Relaxed crystal structures

SrCu5P3 (Cmcm), relaxed in r2SCAN:
{"group": "Cmcm", "cell": {"a": 3.794, "b": 12.128, "c": 11.772}, "sites": [["Sr", "4c", 0, 0.1631, 0.25], ["Cu", "4a", 0, 0, 0], ["Cu", "8f", 0, 0.1924, 0.5643], ["Cu", "8f", 0, 0.4457, 0.1456], ["P", "4c", 0, 0.8803, 0.25], ["P", "8f", 0, 0.3801, 0.546]]}

YCu2P2 (P-3m1), relaxed in r2SCAN:
{"group": "P-3m1", "cell": {"a": 3.893, "c": 6.405}, "sites": [["Y", "1a", 0, 0, 0], ["Cu", "2d", "1/3", "2/3", 0.3655], ["P", "2d", "1/3", "2/3", 0.7336]]}

Ca2Cu6P5 (I4/mmm), relaxed in r2SCAN:
{"group": "I4/mmm", "cell": {"a": 3.982, "c": 24.493}, "sites": [["Ca", "4e", 0, 0, 0.1489], ["Cu", "4d", 0, 0.5, 0.25], ["Cu", "8g", 0, 0.5, 0.0535], ["P", "2a", 0, 0, 0], ["P", "4e", 0, 0, 0.3023], ["P", "4e", 0, 0, 0.3944]]}

CaCu4P3 (P4/mmm), relaxed in r2SCAN:
{"group": "P4/mmm", "cell": {"a": 3.973, "c": 7.414}, "sites": [["Ca", "1a", 0, 0, 0], ["Cu", "4i", 0, 0.5, 0.3217], ["P", "1b", 0, 0, 0.5], ["P", "2h", 0.5, 0.5, 0.1512]]}

Cu2PSe3 (Imm2), relaxed in r2SCAN:
{"group": "Imm2", "cell": {"a": 4.312, "b": 11.353, "c": 5.027}, "sites": [["Cu", "4d", 0, 0.3357, 0], ["P", "2a", 0, 0, 0.0043], ["Se", "2b", 0, 0.5, 0.3042], ["Se", "4d", 0, 0.1611, 0.2729]]}
